Relaxed structures: Al0.625Ga0.375N/In0.0625Al0.9375N on Al0.625Ga0.375N(0001)

Each layer is strained to the substrate's lattice, and an alloy is one quasirandom cell.

Bulk In0.0625Al0.9375N, strained in its (0001) plane (In0.0625Al0.9375N), relaxed in r2SCAN+rVV10:
{"group": "P3m1", "cell": {"a": 6.264, "c": 10.041}, "sites": [["Al", "1a", 0, 0, 0.6227], ["Al", "1c", "2/3", "1/3", 0.3722], ["Al", "1c", "2/3", "1/3", 0.8731], ["Al", "3d", 0.0024, 0.5012, 0.1222], ["Al", "3d", 0.1684, 0.3369, 0.8689], ["Al", "3d", 0.1687, 0.3374, 0.3788], ["Al", "3d", 0.5009, 0.0018, 0.6239], ["In", "1a", 0, 0, 0.1257], ["N", "1a", 0, 0, 0.3366], ["N", "1a", 0, 0, 0.8141], ["N", "1c", "2/3", "1/3", 0.0648], ["N", "1c", "2/3", "1/3", 0.562], ["N", "3d", 0.0012, 0.5006, 0.3139], ["N", "3d", 0.168, 0.336, 0.5673], ["N", "3d", 0.1798, 0.3596, 0.0562], ["N", "3d", 0.5014, 0.0028, 0.8118]]}

A superlattice of the two layers (38 Al, 8 Ga, 2 In and 48 N atoms), relaxed in r2SCAN:
96
Lattice="6.264 0 0 -3.132 5.4248 0 0 0 30.2327" pbc="T T T"
N 3.132 3.614 0.644
N 1.581 0.898 0.668
N 4.683 0.898 0.668
N 0 3.631 0.679
Al 0 1.802 1.223
Al -1.569 4.524 1.249
Al 1.569 4.524 1.249
Al 3.132 1.806 1.255
N 0 1.766 3.129
N 3.132 1.77 3.148
N -1.569 4.563 3.134
N 1.569 4.563 3.134
Ga 0 3.612 3.749
Al 1.564 0.911 3.755
Al 4.7 0.911 3.755
Ga 3.132 3.616 3.761
N 1.565 0.945 5.665
N 4.699 0.945 5.665
N 0 3.582 5.696
N 3.132 3.583 5.705
Al 0 1.805 6.284
Al 3.132 1.804 6.283
Ga -1.564 4.53 6.312
Ga 1.564 4.53 6.312
N 0 1.848 8.179
N 3.132 1.846 8.18
N -1.564 4.486 8.272
N 1.564 4.486 8.272
Ga 1.565 0.916 8.842
Ga 4.699 0.916 8.842
Al 0 3.609 8.847
Al 3.132 3.61 8.836
N 3.132 3.608 10.734
N 1.564 0.911 10.799
N 4.7 0.911 10.799
N 0 3.605 10.751
Al -1.571 4.513 11.326
Al 1.571 4.513 11.326
Al 0 1.81 11.377
Al 3.132 1.816 11.353
N 3.132 1.78 13.242
N -1.576 4.551 13.212
N 1.576 4.551 13.212
N 0 1.769 13.285
Al 1.585 0.892 13.846
Al 4.679 0.892 13.846
Ga 0 3.638 13.857
Ga 3.132 3.616 13.887
N 1.691 0.826 15.729
N 4.573 0.826 15.729
N 0 3.757 15.794
N 3.132 3.614 15.875
In 0 1.793 16.445
Al 3.132 1.785 16.411
Al -1.557 4.531 16.427
Al 1.557 4.531 16.427
N 3.132 1.797 18.336
N -1.561 4.527 18.344
N 1.561 4.527 18.344
N 0 1.807 18.563
Al 3.132 3.615 18.926
Al 1.584 0.894 18.996
Al 4.68 0.894 18.996
Al 0 3.638 18.991
N 3.132 3.615 20.829
N 1.578 0.898 20.883
N 4.686 0.898 20.883
N 0 3.63 20.88
Al 0 1.809 21.442
Al 3.132 1.817 21.453
Al -1.574 4.515 21.451
Al 1.574 4.515 21.451
N 3.132 1.823 23.335
N -1.579 4.513 23.333
N 1.579 4.513 23.333
N 0 1.808 23.358
Al 1.583 0.894 23.909
Al 4.681 0.894 23.909
Al 0 3.636 23.909
Al 3.132 3.616 23.951
N 1.69 0.832 25.784
N 4.574 0.832 25.784
N 0 3.761 25.784
N 3.132 3.617 25.869
Al 3.132 1.796 26.446
Al -1.556 4.526 26.449
Al 1.556 4.526 26.449
In 0 1.809 26.48
N 3.132 1.804 28.366
N -1.562 4.522 28.37
N 1.562 4.522 28.37
N 0 1.808 28.594
Al 1.586 0.893 29.017
Al 4.678 0.893 29.017
Al 0 3.638 29.024
Al 3.132 3.615 28.964

A superlattice of the two layers (37 Al, 10 Ga, 1 In and 48 N atoms), relaxed in r2SCAN:
96
Lattice="6.264 0 0 -3.132 5.4248 0 0 0 30.2327" pbc="T T T"
N 0 1.764 0.616
N 3.132 1.768 0.633
N -1.569 4.562 0.619
N 1.569 4.562 0.619
Al 1.564 0.909 1.244
Al 4.7 0.909 1.244
Ga 0 3.611 1.236
Ga 3.132 3.614 1.249
N 1.565 0.944 3.156
N 4.699 0.944 3.156
N 0 3.581 3.186
N 3.132 3.582 3.193
Al 0 1.805 3.777
Al 3.132 1.804 3.776
Ga -1.565 4.528 3.804
Ga 1.565 4.528 3.804
N 3.132 1.849 5.675
N 0 1.85 5.676
N -1.566 4.486 5.768
N 1.566 4.486 5.768
Ga 1.566 0.917 6.337
Ga 4.698 0.917 6.337
Al 0 3.612 6.345
Al 3.132 3.611 6.343
N 1.566 0.912 8.295
N 4.698 0.912 8.295
N 0 3.61 8.252
N 3.132 3.61 8.251
Al -1.566 4.52 8.839
Al 1.566 4.52 8.839
Al 0 1.81 8.864
Al 3.132 1.811 8.864
N -1.566 4.563 10.735
N 1.566 4.563 10.735
N 0 1.77 10.759
N 3.132 1.77 10.759
Al 1.566 0.91 11.369
Al 4.698 0.91 11.369
Ga 0 3.617 11.369
Ga 3.132 3.617 11.37
N 1.566 0.947 13.279
N 4.698 0.947 13.279
N 0 3.581 13.32
N 3.132 3.581 13.321
Al 0 1.801 13.907
Al 3.132 1.8 13.908
Ga -1.565 4.533 13.927
Ga 1.565 4.533 13.927
N 0 1.804 15.816
N 3.132 1.803 15.815
N -1.565 4.523 15.884
N 1.565 4.523 15.884
Al 1.565 0.911 16.427
Al 4.699 0.911 16.427
Al 0 3.606 16.433
Al 3.132 3.608 16.425
N 1.564 0.908 18.325
N 4.7 0.908 18.325
N 0 3.607 18.329
N 3.132 3.61 18.312
Al 0 1.806 18.928
Al 3.132 1.812 18.905
Al -1.571 4.516 18.896
Al 1.571 4.516 18.896
N 0 1.806 20.835
N 3.132 1.816 20.793
N -1.575 4.514 20.787
N 1.575 4.514 20.787
Al 1.585 0.89 21.378
Al 4.679 0.89 21.378
Al 0 3.638 21.375
Al 3.132 3.615 21.403
N 1.69 0.829 23.256
N 4.574 0.829 23.256
N 3.132 3.615 23.331
N 0 3.759 23.253
Al 3.132 1.795 23.918
Al -1.556 4.524 23.92
Al 1.556 4.524 23.92
In 0 1.807 23.952
N 3.132 1.802 25.841
N -1.562 4.52 25.845
N 1.562 4.52 25.845
N 0 1.807 26.07
Al 3.132 3.613 26.443
Al 1.586 0.892 26.495
Al 4.678 0.892 26.495
Al 0 3.636 26.5
N 1.581 0.896 28.381
N 4.683 0.896 28.381
N 0 3.628 28.392
N 3.132 3.612 28.357
Al 0 1.801 28.939
Al 3.132 1.804 28.971
Al -1.569 4.522 28.965
Al 1.569 4.522 28.965
